Relaxed structures from a DFT study of Ti(OMe)4 adsorbed on α-cristobalite SiO2(101) with 2.4 OSiMe3 and 2.4 OH per nm²

They can include metastable forms and reference structures, such as a clean host or a free molecule. Learned potentials proposed many of the starting structures, and made any amorphous part.

A slab (C16H60O68Si36Ti), relaxed in r2SCAN+rVV10 with the first 40 atoms held:
181
Lattice="12.8567 0 0 -2.0524 12.6918 0 0 0 36" pbc="T T F"
H 7.08 2.814 5
H 3.353 5.987 5
H -0.375 9.16 5
H 8.755 12.333 5
H 1.73 0.184 5.474
H 10.859 3.357 5.474
H 7.132 6.53 5.474
H 3.405 9.703 5.474
O 5.86 1.102 6.332
O 2.133 4.275 6.332
O 11.262 7.448 6.332
O 7.535 10.621 6.332
Si 6.589 2.542 6.355
Si 2.862 5.715 6.355
Si -0.866 8.888 6.355
Si 8.264 12.061 6.355
Si 2.254 0.294 6.843
O 9.267 0.518 6.773
Si 11.383 3.467 6.843
O 5.539 3.691 6.773
Si 7.656 6.64 6.843
O 1.812 6.864 6.773
Si 3.929 9.813 6.843
O 10.941 10.037 6.773
O 0 2.816 6.898
O 9.129 5.989 6.898
O 5.402 9.162 6.898
O 1.675 12.335 6.898
Si 5.232 0.017 7.345
O 2.383 1.84 7.29
Si 1.505 3.19 7.345
O 11.512 5.013 7.29
Si 10.634 6.363 7.345
O 7.785 8.186 7.29
Si 6.907 9.536 7.345
O 4.058 11.358 7.29
O 7.806 2.577 7.414
O 4.078 5.75 7.414
O 0.351 8.923 7.414
O 9.48 12.096 7.414
Si 9.105 1.724 7.833
Si 5.376 4.892 7.846
Si 1.648 8.067 7.84
O 10.411 2.672 7.866
O 6.681 5.846 7.866
O 2.957 9.014 7.867
Si 10.781 11.235 7.854
O -0.774 12.192 7.864
O 5.262 0.612 8.845
O 1.55 3.814 8.839
O 10.672 7.008 8.825
O 6.914 10.156 8.85
O 8.884 1.136 9.312
O 5.183 4.301 9.335
O 1.422 7.47 9.319
O 10.614 10.633 9.345
O 9.587 5.078 10.2
Si 4.827 0.202 10.347
O 0.521 1.875 10.257
Si 1.135 3.367 10.334
Si 10.241 6.554 10.311
O 5.835 8.251 10.263
O 2.118 11.418 10.322
Si 6.488 9.727 10.35
O 11.109 0.609 10.64
Si 9.611 1.184 10.747
O 7.368 3.766 10.744
O 3.62 6.893 10.668
Si 5.862 4.341 10.8
Si 2.124 7.492 10.768
O -0.096 10.09 10.841
Si -1.6 10.675 10.833
O 3.743 1.268 10.878
O -0.002 4.361 10.913
O 9.141 7.575 10.904
O 5.395 10.738 10.992
O 6.125 0.274 11.304
Si 12.572 0.9 11.268
O 9.687 2.692 11.337
O 2.398 3.453 11.332
Si 8.868 4.082 11.256
O 11.525 6.58 11.281
Si 5.084 7.226 11.265
O 7.764 9.758 11.336
O 5.937 5.859 11.373
O 2.22 8.991 11.373
Si 1.407 10.402 11.369
O -1.56 12.189 11.4
O 8.747 0.254 11.728
O 4.985 3.434 11.795
Si -0.1 5.69 11.83
O 1.261 6.56 11.757
O 10.344 9.766 11.808
Si 3.633 2.545 11.857
Si 9.002 8.87 11.869
Si 5.319 12.107 11.859
O 12.488 1.535 12.761
O 8.911 4.717 12.75
O 5.003 7.834 12.772
O 1.456 11.081 12.825
H 12.153 2.432 12.856
H 8.417 5.529 12.9
H 4.497 8.647 12.874
O 3.397 2.067 13.367
H 7.606 2.286 13.376
O -0.332 5.268 13.365
O 8.749 8.373 13.371
O 5.153 11.825 13.439
H -0.099 8.358 13.492
H 11.053 7.928 13.645
H 1.515 10.561 13.653
H 6.011 1.862 13.99
H 3.772 5.037 14.123
H -0.7 12.349 14.069
C 7.074 1.876 14.237
H 6.644 6.264 14.197
C -0.851 7.941 14.168
H 6.206 9.695 14.178
H -1.757 10.925 14.178
H 7.964 12.041 14.245
H 9.973 1.103 14.302
H 0.879 3.545 14.492
H 3.758 10.113 14.547
H 2.089 6.575 14.642
Si 7.7 0.173 14.657
H 5.185 4.152 14.69
Si -0.339 6.243 14.725
C -1.337 11.767 14.738
C 9.571 0.2 14.767
Si 3.195 2.732 14.87
C 4.128 4.346 14.892
Si 8.061 8.184 14.863
H 3.305 8.408 14.859
H 8.127 5.675 14.986
C 7.368 6.46 14.993
H -0.952 8.613 15.02
H 0.913 1.889 15.092
H 7.228 2.571 15.067
C 6.705 9.425 15.106
H 10.703 12.397 15.098
C 1.372 2.875 15.196
C 3.196 9.44 15.203
O 1.83 9.81 15.199
C 1.374 6.348 15.436
H 10.336 5.361 15.487
H 7.105 10.337 15.55
H 9.915 0.175 15.804
H 5.954 9.022 15.79
O -0.586 11.292 15.835
H 4.057 4.857 15.854
H 1.696 5.43 15.925
C 11.344 5.409 15.902
H 6.823 6.367 15.937
H 3.514 0.558 15.989
H 4.991 1.53 16.105
C 3.903 1.57 16.135
H 11.679 4.382 16.072
H 9.79 9.48 16.076
H 1.177 3.233 16.21
H 1.406 7.162 16.163
H 10.123 7.756 16.23
C 9.327 8.496 16.193
H 3.621 9.518 16.208
H 3.819 12.117 16.168
C 4.895 12.272 16.257
Ti 0.674 10.267 16.559
H 5.344 11.342 16.604
H 11.299 5.912 16.87
H 7.113 0.339 17.029
H 3.607 1.898 17.135
H 8.816 8.488 17.161
O -0.04 8.779 17.308
O 1.61 11.06 17.857
H 0.185 7.122 18.493
C -0.227 8.136 18.536
H 2.766 12.615 18.517
H -1.296 8.066 18.763
C 1.871 12.057 18.804
H 3.085 0.064 18.877
H 0.269 8.677 19.35
H 2.038 11.599 19.783

A slab (C16H60O68Si36Ti), relaxed in r2SCAN+rVV10 with the first 40 atoms held:
181
Lattice="12.8567 0 0 -2.0524 12.6918 0 0 0 36" pbc="T T F"
H 7.08 2.814 5
H 3.353 5.987 5
H -0.375 9.16 5
H 8.755 12.333 5
H 1.73 0.184 5.474
H 10.859 3.357 5.474
H 7.132 6.53 5.474
H 3.405 9.703 5.474
O 5.86 1.102 6.332
O 2.133 4.275 6.332
O 11.262 7.448 6.332
O 7.535 10.621 6.332
Si 6.589 2.542 6.355
Si 2.862 5.715 6.355
Si -0.866 8.888 6.355
Si 8.264 12.061 6.355
Si 2.254 0.294 6.843
O 9.267 0.518 6.773
Si 11.383 3.467 6.843
O 5.539 3.691 6.773
Si 7.656 6.64 6.843
O 1.812 6.864 6.773
Si 3.929 9.813 6.843
O 10.941 10.037 6.773
O 0 2.816 6.898
O 9.129 5.989 6.898
O 5.402 9.162 6.898
O 1.675 12.335 6.898
Si 5.232 0.017 7.345
O 2.383 1.84 7.29
Si 1.505 3.19 7.345
O 11.512 5.013 7.29
Si 10.634 6.363 7.345
O 7.785 8.186 7.29
Si 6.907 9.536 7.345
O 4.058 11.358 7.29
O 7.806 2.577 7.414
O 4.078 5.75 7.414
O 0.351 8.923 7.414
O 9.48 12.096 7.414
Si 9.103 1.724 7.833
Si 5.376 4.892 7.846
Si 1.647 8.066 7.842
O 10.412 2.67 7.866
O 6.682 5.844 7.865
O 2.957 9.012 7.867
Si 10.78 11.234 7.855
O -0.774 12.191 7.865
O 5.254 0.616 8.842
O 1.563 3.808 8.84
O 10.674 6.992 8.836
O 6.928 10.162 8.845
O 8.867 1.139 9.31
O 5.177 4.306 9.337
O 1.41 7.473 9.322
O 10.609 10.63 9.346
O 9.62 5.043 10.211
O 5.852 8.219 10.206
Si 4.837 0.186 10.344
O 0.539 1.861 10.257
Si 1.153 3.354 10.333
Si 10.258 6.526 10.324
Si 6.493 9.698 10.33
O 2.144 11.395 10.312
O 11.108 0.621 10.6
Si 9.601 1.165 10.742
O 7.367 3.787 10.734
O 3.613 6.913 10.657
Si 5.855 4.34 10.803
Si 2.114 7.502 10.772
Si -1.622 10.668 10.841
O 3.753 1.239 10.901
O 0.019 4.353 10.906
O 9.148 7.531 10.931
O -0.112 10.103 10.867
O 5.387 10.693 10.97
Si 5.083 7.235 11.238
O 6.152 0.257 11.278
Si 12.559 0.9 11.255
O 2.415 3.434 11.333
Si 8.867 4.067 11.262
O 11.539 6.557 11.303
O 7.759 9.718 11.328
O 9.655 2.661 11.364
O 5.907 5.855 11.391
O 2.195 8.999 11.377
Si 1.396 10.419 11.373
O -1.595 12.179 11.416
O 8.768 0.193 11.71
O 4.998 3.41 11.794
Si -0.077 5.669 11.841
O 1.271 6.558 11.77
O 10.332 9.74 11.809
Si 5.326 12.065 11.834
Si 3.645 2.523 11.87
Si 8.994 8.837 11.88
O 12.449 1.538 12.744
O 5.025 7.908 12.719
H 12.121 2.438 12.836
O 8.906 4.71 12.753
H 4.589 8.767 12.765
O 1.5 11.123 12.811
H 8.407 5.52 12.895
O 3.405 2.059 13.384
H 7.567 2.202 13.352
O -0.288 5.196 13.364
O 8.731 8.363 13.389
O 5.142 11.759 13.404
H 0.883 11.047 13.565
H 11.037 7.868 13.68
H -0.092 8.215 13.705
H 5.956 1.821 13.958
H 3.41 5.087 14.008
H 6.549 6.256 13.982
H 2.468 8.532 14.058
H -1.393 12.297 14.076
C 7.016 1.812 14.211
C -0.921 7.797 14.287
H 6.175 9.734 14.254
H 7.907 12.011 14.327
H 9.884 1.071 14.413
H 10.902 10.634 14.359
H 0.754 3.359 14.533
H 4.943 4.385 14.528
H 3.674 9.76 14.511
Si 7.614 0.103 14.65
C 9.479 0.152 14.845
C 3.882 4.472 14.78
Si -0.51 6.053 14.78
Si 7.975 8.107 14.84
C -1.401 11.474 14.792
Si 3.141 2.763 14.864
H 7.906 5.599 14.93
C 7.188 6.418 14.853
C 3.052 8.941 14.888
H 0.955 1.687 15.049
H 7.182 2.512 15.036
H 10.09 5.091 15.14
O -0.065 11.081 15.071
C 1.315 2.706 15.202
H 1.887 6.471 15.208
H -1.059 8.419 15.171
C 6.696 9.41 15.152
H 3.696 8.152 15.286
H 7.156 10.287 15.61
H 3.803 5.006 15.729
C 11.031 5.105 15.692
H 6.537 6.349 15.73
H -1.908 11.807 15.703
H 11.366 4.068 15.789
C 1.038 6.134 15.805
H 9.781 0.116 15.895
H 5.95 9.026 15.853
O 2.204 9.422 15.897
H 3.627 12.042 15.974
H 5.064 1.791 16.128
H 3.646 0.728 16.165
C 3.977 1.768 16.193
H 1.092 2.989 16.233
H 9.96 7.462 16.234
C 9.2 8.241 16.235
H 9.709 9.208 16.231
C 4.698 12.143 16.163
H 1.306 5.188 16.271
Ti 0.759 10.271 16.498
H 5.079 11.165 16.458
H 0.879 6.877 16.592
H 10.849 5.488 16.698
H 6.877 0.133 17.008
H 3.688 2.173 17.168
H 8.642 8.163 17.174
O -0.389 9.138 17.317
O 1.206 11.463 17.765
H 4.591 0.167 18.453
H 10.887 8.73 18.551
C -0.884 8.851 18.597
H 3.073 11.172 18.602
C 2.208 11.84 18.671
H -0.447 7.919 18.97
H -0.648 9.658 19.301
H 1.813 11.807 19.691

A slab (C16H60O68Si36Ti), relaxed in r2SCAN+rVV10 with the first 40 atoms held:
181
Lattice="12.8567 0 0 -2.0524 12.6918 0 0 0 36" pbc="T T F"
H 7.08 2.814 5
H 3.353 5.987 5
H -0.375 9.16 5
H 8.755 12.333 5
H 1.73 0.184 5.474
H 10.859 3.357 5.474
H 7.132 6.53 5.474
H 3.405 9.703 5.474
O 5.86 1.102 6.332
O 2.133 4.275 6.332
O 11.262 7.448 6.332
O 7.535 10.621 6.332
Si 6.589 2.542 6.355
Si 2.862 5.715 6.355
Si -0.866 8.888 6.355
Si 8.264 12.061 6.355
Si 2.254 0.294 6.843
O 9.267 0.518 6.773
Si 11.383 3.467 6.843
O 5.539 3.691 6.773
Si 7.656 6.64 6.843
O 1.812 6.864 6.773
Si 3.929 9.813 6.843
O 10.941 10.037 6.773
O 0 2.816 6.898
O 9.129 5.989 6.898
O 5.402 9.162 6.898
O 1.675 12.335 6.898
Si 5.232 0.017 7.345
O 2.383 1.84 7.29
Si 1.505 3.19 7.345
O 11.512 5.013 7.29
Si 10.634 6.363 7.345
O 7.785 8.186 7.29
Si 6.907 9.536 7.345
O 4.058 11.358 7.29
O 7.806 2.577 7.414
O 4.078 5.75 7.414
O 0.351 8.923 7.414
O 9.48 12.096 7.414
Si 9.104 1.723 7.833
Si 5.376 4.891 7.85
Si 1.647 8.068 7.841
O 10.411 2.671 7.866
O 6.681 5.844 7.866
O 2.957 9.014 7.866
Si 10.778 11.236 7.852
O -0.773 12.189 7.865
O 5.282 0.637 8.833
O 1.546 3.807 8.842
O 10.682 6.991 8.833
O 6.919 10.14 8.855
O 8.878 1.129 9.309
O 5.179 4.303 9.341
O 1.418 7.487 9.325
O 10.579 10.643 9.341
O 9.553 5.084 10.212
O 2.1 11.417 10.229
Si 4.817 0.199 10.313
O 0.462 1.893 10.257
Si 1.104 3.374 10.334
Si 10.224 6.553 10.317
O 5.834 8.239 10.285
Si 6.484 9.718 10.356
O 11.077 0.583 10.672
O 3.596 6.929 10.699
O 3.709 1.241 10.848
Si 9.584 1.18 10.755
O 7.34 3.768 10.785
Si 5.831 4.334 10.822
Si 2.101 7.525 10.785
O -0.125 10.104 10.794
Si -1.631 10.684 10.824
O -0.007 4.399 10.901
O 9.125 7.596 10.871
O 5.383 10.739 10.965
O 6.076 0.244 11.318
Si 12.543 0.901 11.277
O 9.673 2.692 11.328
O 2.364 3.428 11.34
Si 8.85 4.081 11.274
O 11.486 6.578 11.319
Si 5.065 7.235 11.296
Si 1.376 10.434 11.299
O 5.884 5.847 11.408
O 2.188 9.034 11.376
O 7.746 9.759 11.361
O -1.561 12.199 11.394
O 8.696 0.27 11.733
Si 3.598 2.511 11.845
O 4.946 3.405 11.796
Si -0.115 5.707 11.849
O 1.227 6.607 11.772
O 10.33 9.772 11.807
Si 8.993 8.864 11.872
Si 5.29 12.09 11.858
O 12.477 1.524 12.772
O 8.919 4.697 12.773
O 4.998 7.848 12.801
O 1.428 11.074 12.788
H 12.141 2.418 12.892
H 4.554 8.696 12.908
H 1.112 11.974 12.921
H 8.425 5.502 12.957
O 3.346 1.947 13.326
O -0.31 5.251 13.376
O 8.768 8.33 13.363
O 5.122 11.77 13.426
H 7.521 2.228 13.469
H 0.001 8.337 13.633
H 11.133 7.977 13.742
H 5.936 1.758 14.079
H 6.636 6.227 14.143
H 6.277 9.73 14.145
H -1.437 10.687 14.109
H 2.333 8.814 14.174
H 7.927 12.013 14.22
H -0.775 12.332 14.235
C 7 1.782 14.32
H 3.725 4.84 14.325
C -0.778 7.915 14.277
H 9.902 1.071 14.356
H 0.862 3.425 14.529
H 3.542 10.065 14.539
Si 7.653 0.076 14.689
C 9.523 0.139 14.783
H 5.142 3.925 14.836
Si -0.338 6.178 14.774
C -1.338 11.556 14.767
Si 3.133 2.495 14.888
H 2.115 6.465 14.851
Si 8.059 8.139 14.85
C 4.082 4.092 15.038
H 8.075 5.629 15.007
C 7.331 6.426 14.963
C 2.881 9.311 14.98
H 10.521 11.958 14.973
H 0.796 1.75 15.083
C 6.727 9.406 15.081
H 7.144 2.452 15.172
C 1.316 2.701 15.207
H -0.856 8.542 15.166
H 10.292 5.313 15.426
H 3.483 8.565 15.507
H 3.69 0.191 15.558
C 1.338 6.219 15.576
H 7.138 10.286 15.577
H 5.93 9.009 15.714
H 9.88 0.075 15.814
C 11.287 5.325 15.875
H 6.745 6.36 15.885
O 1.992 9.926 15.865
C 3.797 1.177 16.02
H 11.598 4.286 16.014
H 3.993 4.525 16.038
O -0.703 11.217 15.967
H 1.607 5.28 16.056
H 9.805 9.387 16.091
H 3.782 11.885 16.128
H 1.152 3.04 16.233
H 10.097 7.654 16.228
C 9.318 8.413 16.191
H 4.851 1.322 16.253
H 1.329 7.006 16.336
C 4.845 12.095 16.251
H 5.33 11.176 16.58
H 11.221 5.79 16.861
Ti 0.564 10.301 16.866
H 3.238 1.149 16.959
H 7 0.138 17.054
H 8.797 8.405 17.154
O -0.131 8.753 17.516
O 1.081 11.29 18.288
H 11.164 8.052 18.649
H 3.109 10.952 18.57
C -0.606 8.181 18.701
H -0.148 7.196 18.85
H 2.558 12.621 18.805
C 2.288 11.57 18.949
H -0.371 8.807 19.569
H 2.173 11.384 20.021

A slab (C16H60O68Si36Ti), relaxed in r2SCAN+rVV10 with the first 40 atoms held:
181
Lattice="12.8567 0 0 -2.0524 12.6918 0 0 0 36" pbc="T T F"
H 7.08 2.814 5
H 3.353 5.987 5
H -0.375 9.16 5
H 8.755 12.333 5
H 1.73 0.184 5.474
H 10.859 3.357 5.474
H 7.132 6.53 5.474
H 3.405 9.703 5.474
O 5.86 1.102 6.332
O 2.133 4.275 6.332
O 11.262 7.448 6.332
O 7.535 10.621 6.332
Si 6.589 2.542 6.355
Si 2.862 5.715 6.355
Si -0.866 8.888 6.355
Si 8.264 12.061 6.355
Si 2.254 0.294 6.843
O 9.267 0.518 6.773
Si 11.383 3.467 6.843
O 5.539 3.691 6.773
Si 7.656 6.64 6.843
O 1.812 6.864 6.773
Si 3.929 9.813 6.843
O 10.941 10.037 6.773
O 0 2.816 6.898
O 9.129 5.989 6.898
O 5.402 9.162 6.898
O 1.675 12.335 6.898
Si 5.232 0.017 7.345
O 2.383 1.84 7.29
Si 1.505 3.19 7.345
O 11.512 5.013 7.29
Si 10.634 6.363 7.345
O 7.785 8.186 7.29
Si 6.907 9.536 7.345
O 4.058 11.358 7.29
O 7.806 2.577 7.414
O 4.078 5.75 7.414
O 0.351 8.923 7.414
O 9.48 12.096 7.414
Si 9.105 1.719 7.842
Si 5.377 4.894 7.842
Si 1.648 8.07 7.835
O 10.408 2.674 7.866
O 6.682 5.845 7.866
O 2.957 9.015 7.865
Si 10.778 11.235 7.852
O -0.774 12.19 7.866
O 5.277 0.652 8.831
O 10.671 6.994 8.832
O 6.962 10.156 8.838
O 1.501 3.785 8.862
O 8.908 1.112 9.32
O 5.169 4.302 9.326
O 1.419 7.489 9.318
O 10.591 10.624 9.336
O 5.908 8.213 10.234
O 2.089 11.419 10.185
Si 4.822 0.189 10.305
O 9.642 5.079 10.282
Si 10.264 6.571 10.335
Si 6.519 9.706 10.323
O 0.432 1.931 10.366
Si 1.106 3.396 10.389
O 3.645 6.944 10.616
O 11.085 0.558 10.746
O 7.383 3.796 10.686
Si 2.156 7.544 10.749
Si 9.588 1.151 10.785
Si 5.868 4.332 10.78
O -0.107 10.07 10.793
Si -1.608 10.671 10.815
O 3.716 1.205 10.896
O 9.149 7.59 10.908
O 5.384 10.712 10.878
O 0.051 4.446 11.024
Si 5.105 7.233 11.242
O 6.086 0.209 11.305
O 2.423 3.434 11.33
Si 8.864 4.068 11.279
O 11.553 6.656 11.297
O 2.246 9.054 11.335
O 7.765 9.772 11.343
Si 1.398 10.429 11.268
Si 12.553 0.883 11.355
O 9.642 2.66 11.36
O 5.9 5.835 11.389
O -1.516 12.187 11.365
O 8.69 0.224 11.75
Si 3.652 2.518 11.839
O 5.023 3.366 11.75
O 1.309 6.645 11.77
O 10.343 9.785 11.818
Si 5.291 12.025 11.819
Si -0.066 5.803 11.893
Si 9.003 8.881 11.879
O 5.01 7.862 12.733
O 12.493 1.525 12.829
O 8.828 4.657 12.793
H 4.646 8.748 12.838
O 1.456 11.086 12.754
H 1.196 12.009 12.841
H 8.437 5.525 12.926
H 0.049 8.671 13.326
O 5.083 11.57 13.347
O 3.458 2.033 13.366
O 8.729 8.378 13.373
O -0.284 5.575 13.475
H 12.47 0.964 13.63
H 7.646 1.956 13.644
H 5.926 1.664 13.896
H 11.273 8.371 13.914
H 4.114 5.076 13.956
H 1.16 3.91 14.174
H 2.446 6.965 14.195
C -0.53 8.335 14.19
H -1.293 11.207 14.156
C 6.912 1.551 14.347
H 10.036 2.343 14.345
H -0.269 12.644 14.388
H 5.451 4.064 14.501
H 6.289 9.731 14.523
H 7.694 12.589 14.481
H 11.174 3.679 14.576
C 4.426 4.367 14.727
Si 0.037 6.646 14.72
Si 5.254 12.465 14.745
Si 3.317 2.869 14.807
H 0.951 2.341 14.917
H 7.396 5.932 14.94
Si 8.242 8.256 14.95
C -1.029 12.006 14.853
C 1.519 3.271 14.98
H 9.159 5.933 15.05
H 5.779 8.116 15.002
H -0.359 9.062 14.988
C 10.455 3.032 15.083
C 1.858 6.769 15.093
O 12.734 0.087 15.155
H 6.955 2.174 15.245
C 6.514 8.898 15.191
C 7.02 12.398 15.322
C 8.255 6.444 15.385
H 9.645 3.639 15.496
H 2.257 5.877 15.573
H 3.054 11.725 15.577
H 4.434 4.903 15.68
H 9.536 10.249 15.678
H 2.013 7.61 15.775
H 7.306 11.453 15.78
H -0.602 11.558 15.756
H 1.282 3.75 15.931
C 9.417 9.22 16.03
C 4.077 11.688 15.958
H 9.235 0.49 16.066
H 4.877 1.451 16.131
O 11.082 2.318 16.127
H 10.404 8.762 16.091
H 4.34 10.638 16.102
C 3.839 1.766 16.21
C -0.854 6.042 16.24
H 10.919 6.124 16.156
H 6.391 9.247 16.219
H 3.211 0.876 16.287
H -0.62 4.996 16.451
H 8.179 6.31 16.468
Ti 12.111 0.963 16.655
H 4.096 12.178 16.935
H 9.005 9.268 17.041
H 3.731 2.319 17.147
H -0.543 6.636 17.104
O 0.637 1.473 17.68
O 9.153 12.529 17.752
H 1.456 3.32 18.087
C 1.13 2.408 18.598
H 9.813 10.811 18.678
C 9.477 11.825 18.921
H 1.986 1.982 19.129
H 0.362 2.679 19.33
H 10.278 12.327 19.478
H 8.594 11.752 19.564

The free adsorbate (C4H12O4Ti), relaxed in r2SCAN+rVV10:
21
C4H12O4Ti
Ti -0.017 -0.008 -0.019
C 2.153 -1.123 -1.853
O 1.268 -0.213 -1.266
H 1.838 -2.155 -1.67
H 2.192 -0.957 -2.934
H 3.161 -0.988 -1.448
C 0.554 2.043 2.156
O 0.615 0.842 1.439
H -0.306 2.645 1.846
H 1.466 2.626 1.996
H 0.464 1.832 3.226
C -1.85 1.503 -1.922
O -1.356 0.969 -0.726
H -2.714 0.925 -2.266
H -1.085 1.49 -2.706
H -2.169 2.537 -1.763
C -0.851 -2.419 1.625
O -0.596 -1.639 0.491
H -0.444 -3.425 1.482
H -1.93 -2.504 1.791
H -0.393 -1.981 2.518
